Relaxed structures from a DFT study of the reaction Si-C + HF → Si-F + H-C of one molecule with one Si-C bond in amorphous silicon oxycarbide with 9% C and no H (modelled as Si42C10O64)

They can include metastable forms, forms that only their symmetry keeps from distorting, and reference structures, such as a clean host or a free molecule. Many lattices were held, and may come from another functional. Learned potentials proposed many of the starting structures, and made any amorphous part.

A cell of the film after the reaction (10 C, 1 F, 1 H, 64 O and 42 Si atoms), relaxed in r2SCAN+rVV10:
118
Lattice="12.1767 0.158 0.2167 0.1586 11.6059 -0.4266 0.2166 -0.4225 12.1184" pbc="T T T"
Si 0.907 10.429 -0.347
Si 2.308 4.058 0.064
O 7.28 9.246 0.249
Si 4.438 5.987 0.258
C 3.67 2.838 0.548
Si 11.856 5.115 0.52
C 4.885 7.795 0.555
Si 3.135 8.589 0.639
Si 5.414 3.306 0.899
O 6.366 1.969 0.988
O 10.728 6.087 1.036
O 3.532 0.179 1.071
C 1.663 7.482 1.065
O 0.595 10.127 1.219
Si 9.432 2.755 1.256
C 8.371 4.484 1.385
C 11.324 2.339 1.457
C 1.071 4.509 1.479
O 7.379 11.39 1.482
Si 7.656 9.85 1.679
Si 3.17 1.581 1.803
O 3.675 5.665 1.77
H 11.235 1.333 1.92
O 3.162 9.644 1.865
Si 9.537 5.71 2.017
Si 0.562 8.69 1.956
O 1.631 1.795 2.237
Si 2.094 6.025 2.181
O 11.247 8.274 2.222
O 9.178 9.763 2.186
Si 7.192 1.328 2.26
Si 5.701 7.723 2.343
Si 0.457 2.924 2.367
O 5.715 3.869 2.425
O 8.915 7.128 2.442
O 8.67 1.944 2.456
O 6.368 6.282 2.6
O 6.826 8.858 2.644
Si 7.016 4.781 2.712
Si 9.787 8.435 2.844
O 5.216 10.836 3.004
O 3.967 1.613 3.214
Si 4.032 9.746 3.202
O 10.22 4.965 3.301
O 4.565 8.214 3.432
O 0.969 8.845 3.52
O 6.499 1.438 3.73
O 1.917 6.464 3.768
Si 5.079 0.753 4.013
O 12.289 3.198 4.179
O 7.732 4.548 4.159
O 3.114 10.378 4.341
O 9.791 8.454 4.449
Si 9.297 4.631 4.614
Si 1.128 7.667 4.623
O 9.861 3.24 5.222
O 11.896 7.161 5.287
O 9.53 5.931 5.547
Si 10.302 7.367 5.53
O 4.723 0.6 5.595
Si 11.451 3.016 5.559
Si 3.328 -0.154 5.932
O 2.178 0.971 5.938
O 1.765 8.412 5.94
O 11.779 1.605 6.306
O 11.786 4.169 6.649
O 3.391 10.486 6.808
O 0.842 10.889 6.836
Si 0.888 0.885 6.919
O 9.94 8.013 6.943
Si 1.959 9.682 6.97
Si 11.125 4.533 8.093
O 1.318 1.799 8.191
O 9.573 4.009 8.222
O 11.285 6.135 8.227
Si 10.338 7.428 8.384
O 1.969 9.124 8.475
O 2.36 4.322 8.774
O 7.025 3.278 9.093
O 4.972 4.908 9.125
O 3.419 6.971 9.129
O 11.066 8.698 9.065
Si 1.314 3.097 9.198
O 9.042 6.908 9.204
Si 8.644 3.236 9.316
O 11.981 3.825 9.256
O 9.174 1.699 9.428
Si 3.445 5.344 9.478
Si 2.463 8.204 9.682
O 4.609 2.488 9.953
Si 5.701 3.71 9.951
O 9.845 10.909 10.084
O 6.894 7.838 10.245
O 1.239 7.353 10.315
Si 10.605 9.5 10.388
O 3.716 0.155 10.623
Si 8.445 7.419 10.617
Si 9.882 0.906 10.653
O 11.481 1.18 10.696
O 8.798 3.973 10.74
Si 3.538 1.737 10.932
C 1.759 2.459 10.901
O 9.572 8.495 11.126
O 0.492 5.267 11.15
C 2.794 9.22 11.25
O 11.935 9.773 11.233
O 5.435 9.856 11.169
C 3.168 5.238 11.308
Si 4.008 10.604 11.326
Si 1.653 6.327 11.499
Si 6.154 8.461 11.552
Si 0.362 1.36 11.673
O 8.268 6.256 11.737
F 11.221 3.587 11.827
C 6.049 4.269 11.774
Si 7.909 4.674 11.9
O 1.172 -0.016 12.008
O 9.243 1.498 12.023

A cell of the film after the gas was taken out (10 C, 64 O and 42 Si atoms), relaxed in r2SCAN+rVV10:
116
Lattice="12.1767 0.158 0.2167 0.1586 11.6059 -0.4266 0.2166 -0.4225 12.1184" pbc="T T T"
Si 0.807 10.446 -0.264
O 0.748 0.444 0.003
Si 2.372 4.04 0.146
O 7.171 9.525 0.188
Si 4.471 6.007 0.293
C 4.897 7.832 0.538
C 3.714 2.784 0.576
Si 3.104 8.583 0.662
Si 5.446 3.279 0.946
Si 11.93 4.821 0.857
O 3.474 0.131 1.037
O 10.746 5.887 1.037
O 6.441 1.966 1.075
C 11.387 3.04 1.149
C 1.687 7.435 1.131
Si 9.441 2.86 1.244
O 0.525 10.081 1.289
C 8.332 4.491 1.407
Si 7.713 9.882 1.643
C 1.286 4.52 1.704
O 7.579 11.446 1.718
Si 3.147 1.526 1.803
O 3.801 5.739 1.842
O 3.151 9.625 1.906
Si 9.543 5.651 2.042
Si 0.568 8.632 2.007
O 9.263 9.653 2.025
O 1.581 1.728 2.208
Si 2.222 6.04 2.297
Si 5.741 7.74 2.313
O 11.291 8.118 2.257
Si 7.287 1.391 2.372
Si 0.517 2.951 2.409
O 8.935 7.071 2.443
O 8.775 2.044 2.51
O 5.701 3.872 2.468
O 6.394 6.298 2.593
O 6.903 8.846 2.574
Si 7 4.792 2.739
Si 9.815 8.374 2.808
O 5.243 10.842 3.004
O 3.934 1.559 3.221
Si 4.067 9.739 3.214
O 10.198 4.905 3.342
O 4.642 8.228 3.431
O 0.95 8.845 3.57
O 6.487 1.501 3.794
O 2.017 6.517 3.873
Si 5.081 0.754 4.038
O 12.209 3.081 4.182
O 7.709 4.553 4.191
O 9.788 8.449 4.418
O 3.163 10.312 4.394
Si 9.27 4.618 4.658
Si 1.133 7.678 4.68
O 9.823 3.237 5.303
O 11.895 7.139 5.285
Si 10.301 7.371 5.514
O 4.698 0.574 5.617
Si 11.415 2.977 5.602
O 9.518 5.94 5.556
Si 3.475 11.402 5.554
O 2.147 0.904 5.973
O 1.709 8.428 6.015
O 11.755 1.584 6.375
O 11.795 4.144 6.671
O 9.954 8.027 6.929
O 3.345 10.46 6.881
Si 0.875 0.875 6.983
O 0.808 10.898 6.959
Si 1.906 9.67 7.072
Si 11.146 4.538 8.117
O 1.332 1.829 8.219
O 11.294 6.143 8.222
O 9.594 4.021 8.263
Si 10.334 7.429 8.37
O 1.857 9.052 8.557
O 2.36 4.346 8.82
O 7.05 3.348 9.144
O 11.034 8.697 9.081
Si 1.329 3.117 9.241
O 4.962 4.923 9.186
O 9.031 6.892 9.177
O 3.362 6.97 9.236
O 11.991 3.851 9.305
Si 8.664 3.268 9.365
O 9.141 1.716 9.472
Si 3.435 5.346 9.56
Si 2.316 8.127 9.784
O 4.657 2.463 9.979
Si 5.708 3.724 9.997
O 9.882 10.942 10.097
O 6.881 7.852 10.241
O 1.147 7.168 10.414
Si 10.569 9.499 10.402
O 3.609 0.145 10.6
Si 8.419 7.407 10.579
Si 9.891 0.937 10.677
O 11.474 1.306 10.678
O 8.866 3.982 10.806
Si 3.558 1.729 10.942
C 1.812 2.464 10.931
O 5.3 9.816 11.011
O 9.494 8.515 11.109
C 2.664 9.207 11.295
O 11.886 9.713 11.278
Si 3.899 10.569 11.276
O 0.515 4.939 11.383
C 3.183 5.203 11.387
Si 6.116 8.519 11.512
Si 1.578 6.16 11.619
Si 0.37 1.467 11.651
O 8.239 6.281 11.735
C 6.062 4.262 11.811
Si 7.911 4.692 11.928
O 9.285 1.484 12.082

A cell of the film with the gas or its products, at a minimum along the reaction's path (10 C, 1 F, 1 H, 64 O and 42 Si atoms), relaxed in r2SCAN+rVV10:
118
Lattice="11.5211 0.0333 0.2848 0.0338 11.5168 0.5109 0.2905 0.5199 11.7174" pbc="T T T"
O 0.295 8.795 0.466
Si 11.075 0.716 0.606
Si 7.933 7.398 0.643
O 4.888 2.628 0.847
C 4.319 5.487 0.875
O 9.741 1.326 1.333
O 1.63 4.438 1.413
Si 0.42 3.313 1.499
O 6.993 4.475 1.512
O 11.357 6.432 1.476
O 2.724 1.228 1.593
Si 9.982 5.58 1.631
O 6.634 7.06 1.569
O 8.769 8.408 1.616
Si 5.906 5.671 1.876
O 10.478 4.079 1.964
Si 0.534 9.263 1.989
Si 3.997 2.119 2.097
Si 2.96 5.097 2.139
C 0.27 11.095 2.174
O 7.418 1.39 2.347
Si 1.495 0.63 2.523
O 1.987 8.826 2.541
Si 8.929 1.019 2.674
O 9.258 6.226 2.926
O 4.886 1.101 2.994
C 0.761 2.292 3.078
O 2.601 6.412 3.066
Si 9.198 7.859 3.104
C 3.585 3.635 3.158
Si 6.333 1.576 3.516
O 5.563 5.571 3.456
C 10.757 8.661 3.616
O 9.073 10.957 3.587
Si 2.469 7.89 3.774
Si 10.585 10.465 3.837
O 6.311 3.125 3.892
O 9.554 1.72 3.998
Si 2.099 3.167 4.097
Si 5.106 4.154 4.123
O 2.184 11.181 4.189
O 8.104 8.027 4.278
O 3.897 8.517 4.27
Si 10.902 2.341 4.623
O 1.409 4.529 4.683
O 6.813 0.763 4.791
O 10.441 3.832 5.099
O 2.561 2.164 5.302
Si 11.19 7.979 5.335
C 1.416 8.402 5.338
Si 1.353 10.317 5.314
O 11.301 10.804 5.269
O 11.013 6.363 5.421
O 5.051 4.277 5.731
Si 11.51 4.867 5.713
O 3.599 6.434 5.69
O 5.889 7.682 5.657
Si 4.321 7.915 5.715
Si 7.372 8.249 5.676
O 11.566 1.687 5.993
O 7.347 9.829 5.959
Si 1.553 1.33 6.264
O 4.957 10.866 6.417
Si 6.553 11.155 6.377
Si 4.169 5.241 6.646
O 10.316 8.571 6.618
C 1.921 11.034 6.887
O 0.268 4.525 6.999
O 8.051 7.523 6.955
O 2.956 4.376 7.221
Si 1.854 8.03 7.198
C 3.661 8.591 7.372
Si 3.696 10.522 7.388
O 1.837 1.741 7.814
O 4.995 6.029 7.792
O 1.638 6.535 7.807
Si 9.234 8.232 7.792
O 7.197 11.671 7.762
Si 1.573 4.905 7.881
O 0.853 8.924 8.187
Si 0.902 10.529 8.396
Si 4.617 7.432 8.534
O 8.708 9.599 8.58
O 3.963 11.533 8.689
Si 2.647 0.769 8.877
O 11.045 11.411 8.867
O 9.736 7.239 8.96
O 5.968 8.19 9.018
Si 7.807 10.93 9.046
O 1.567 4.178 9.31
O 10.443 2.39 9.508
Si 10.294 0.762 9.556
O 1.753 10.978 9.726
O 3.859 6.926 9.876
O 8.764 11.895 9.902
O 10.678 4.999 9.979
H 9.558 9.426 9.954
O 6.52 10.536 9.966
O 2.845 1.763 10.113
Si 10.308 6.548 10.317
Si 6.2 9.017 10.403
Si 2.206 3.244 10.479
Si 10.523 3.538 10.681
O 11.729 7.287 10.666
F 10.109 9.423 10.738
O 3.591 4.081 10.818
O 6.484 4.711 10.879
O 7.603 8.559 11.032
O 8.992 3.666 11.357
Si 3.99 7.354 11.445
O 4.936 8.714 11.387
C 0.59 2.936 11.54
O 10.942 11.911 11.523
Si 4.983 4.452 11.597
Si 7.947 4.867 11.725
C 9.156 6.393 11.811
Si 0.861 7.774 11.755
O 2.458 7.623 11.857

A cell of the film after the reaction (10 C, 1 F, 1 H, 64 O and 42 Si atoms), relaxed in r2SCAN+rVV10:
118
Lattice="11.5211 0.0333 0.2848 0.0338 11.5168 0.5109 0.2905 0.5199 11.7174" pbc="T T T"
Si 11.053 0.805 0.568
O 4.805 2.608 0.822
Si 7.773 7.345 0.776
C 4.295 5.493 0.906
O 11.254 6.37 1.13
O 9.716 1.374 1.32
Si 0.408 3.363 1.518
O 1.601 4.503 1.46
O 2.7 1.269 1.575
Si 9.933 5.571 1.635
O 8.687 8.396 1.625
O 6.786 4.333 1.657
O 6.503 7.069 1.75
Si 0.558 9.31 1.908
O 10.467 4.1 2.029
Si 5.818 5.637 1.981
Si 3.973 2.133 2.114
C 0.274 11.146 2.096
Si 2.943 5.139 2.171
O 7.399 1.444 2.363
Si 1.479 0.666 2.494
O 2.006 8.898 2.512
Si 8.913 1.061 2.668
O 4.873 1.118 3.003
O 9.406 6.284 2.983
C 0.744 2.316 3.074
O 2.593 6.462 3.09
Si 9.216 7.904 3.097
C 3.569 3.653 3.175
Si 6.317 1.579 3.548
C 10.791 8.719 3.52
O 9.084 10.994 3.55
O 5.488 5.569 3.563
Si 2.495 7.963 3.747
Si 10.607 10.519 3.767
O 9.535 1.757 3.995
O 6.272 3.102 4.01
Si 2.073 3.198 4.092
O 2.211 11.223 4.14
Si 5.066 4.135 4.205
O 8.125 8.036 4.276
O 3.938 8.536 4.268
Si 10.881 2.387 4.615
O 1.385 4.566 4.67
O 6.834 0.731 4.784
O 10.418 3.886 5.072
Si 11.216 8.051 5.23
O 11.337 10.898 5.182
O 2.548 2.216 5.306
C 1.433 8.469 5.285
Si 1.369 10.382 5.268
O 11.03 6.441 5.409
Si 11.482 4.926 5.685
O 3.603 6.458 5.713
O 5.909 7.655 5.701
Si 4.343 7.928 5.72
Si 7.394 8.235 5.681
O 5.036 4.279 5.813
O 7.328 9.813 5.941
O 11.549 1.747 5.991
Si 1.537 1.381 6.255
O 10.274 8.776 6.369
O 4.965 10.899 6.43
Si 6.571 11.143 6.393
Si 4.155 5.275 6.689
C 1.929 11.093 6.85
O 8.133 7.543 6.946
O 0.226 4.561 6.975
Si 1.84 8.084 7.134
O 2.93 4.396 7.222
C 3.641 8.632 7.365
Si 3.693 10.57 7.383
Si 9.364 8.331 7.644
O 1.597 6.573 7.718
O 1.82 1.78 7.809
Si 1.545 4.936 7.834
O 7.234 11.619 7.775
O 4.931 6.063 7.867
O 0.802 9 8.085
Si 0.894 10.602 8.341
O 10.232 7.215 8.452
O 8.82 9.59 8.538
Si 4.567 7.491 8.572
O 3.953 11.581 8.69
O 11.078 11.546 8.825
Si 2.629 0.808 8.873
O 5.927 8.252 9.021
Si 7.928 10.891 9.038
O 8.781 0.459 9.328
O 1.493 4.232 9.279
Si 10.314 0.926 9.494
O 10.448 2.571 9.492
O 1.746 10.995 9.689
Si 10.879 6.903 9.884
O 3.814 7.027 9.937
O 6.676 10.515 10.02
O 2.781 1.814 10.111
O 10.687 5.294 10.143
O 0.835 7.279 10.146
Si 6.231 9.024 10.422
Si 2.152 3.308 10.459
Si 10.512 3.723 10.687
F 10.119 8.077 10.717
O 3.528 4.149 10.803
O 10.917 0.505 10.945
O 6.426 4.661 10.936
H 9.215 6.368 11.12
O 7.552 8.424 11.09
O 8.968 3.727 11.337
O 4.963 8.77 11.425
C 0.557 3.04 11.533
Si 4.026 7.41 11.511
Si 4.913 4.46 11.62
Si 0.988 7.788 11.68
Si 7.809 4.763 11.889
C 8.847 6.257 12.12
O 2.542 7.694 12.063
O 0.603 9.312 12.11
